Relaxed structures: LaNiN

In LaNiN, every Ni atom was replaced by Cu, Zn or Pt. Each began in the structure of LaNiN, and the atoms and the lattice relaxed within its symmetry.

LaNiN (P42/mmc), relaxed in BEEF-vdW (VASP):
{"group": "P4_2/mmc", "cell": {"a": 3.74, "c": 7.237}, "sites": [["La", "2e", 0, 0, 0.25], ["N", "2c", 0, 0.5, 0], ["Ni", "2b", 0.5, 0.5, 0]]}

LaCuN (P42/mmc), relaxed in PBEsol (our DFT code):
{"group": "P4_2/mmc", "cell": {"a": 3.738, "c": 7.165}, "sites": [["Cu", "2b", 0.5, 0.5, 0], ["La", "2e", 0, 0, 0.25], ["N", "2c", 0, 0.5, 0]]}

LaCuN (P42/mmc), relaxed in BEEF-vdW (VASP):
{"group": "P4_2/mmc", "cell": {"a": 3.849, "c": 7.176}, "sites": [["Cu", "2b", 0.5, 0.5, 0], ["La", "2e", 0, 0, 0.25], ["N", "2c", 0, 0.5, 0]]}

LaZnN (P42/mmc), unstable to distortion according to a learned potential, relaxed in PBEsol (our DFT code):
{"group": "P4_2/mmc", "cell": {"a": 3.88, "c": 7.045}, "sites": [["La", "2e", 0, 0, 0.25], ["N", "2c", 0, 0.5, 0], ["Zn", "2b", 0.5, 0.5, 0]]}

LaZnN (P42/mmc), unstable to distortion according to a learned potential, relaxed in BEEF-vdW (VASP):
{"group": "P4_2/mmc", "cell": {"a": 3.989, "c": 7.101}, "sites": [["La", "2e", 0, 0, 0.25], ["N", "2c", 0, 0.5, 0], ["Zn", "2b", 0.5, 0.5, 0]]}

LaPtN (P42/mmc), unstable to distortion according to a learned potential, relaxed in PBEsol (our DFT code):
{"group": "P4_2/mmc", "cell": {"a": 3.903, "c": 7.023}, "sites": [["La", "2e", 0, 0, 0.25], ["N", "2c", 0, 0.5, 0], ["Pt", "2b", 0.5, 0.5, 0]]}

LaPtN (P42/mmc), unstable to distortion according to a learned potential, relaxed in BEEF-vdW (VASP):
{"group": "P4_2/mmc", "cell": {"a": 3.977, "c": 7.139}, "sites": [["La", "2e", 0, 0, 0.25], ["N", "2c", 0, 0.5, 0], ["Pt", "2b", 0.5, 0.5, 0]]}

LaZnN (P42/mmc), held on the lattice of LaNiN, relaxed in r2SCAN (our DFT code):
{"group": "P4_2/mmc", "cell": {"a": 3.69, "c": 7.247}, "sites": [["La", "2e", 0, 0, 0.25], ["N", "2c", 0, 0.5, 0], ["Zn", "2b", 0.5, 0.5, 0]]}

LaZnN (P42/mmc), held on the lattice of LaNiN, relaxed in PBEsol (our DFT code):
{"group": "P4_2/mmc", "cell": {"a": 3.652, "c": 7.185}, "sites": [["La", "2e", 0, 0, 0.25], ["N", "2c", 0, 0.5, 0], ["Zn", "2b", 0.5, 0.5, 0]]}

LaZnN (P42/mmc), held on the lattice of LaNiN, relaxed in BEEF-vdW (VASP):
{"group": "P4_2/mmc", "cell": {"a": 3.74, "c": 7.237}, "sites": [["La", "2e", 0, 0, 0.25], ["N", "2c", 0, 0.5, 0], ["Zn", "2b", 0.5, 0.5, 0]]}
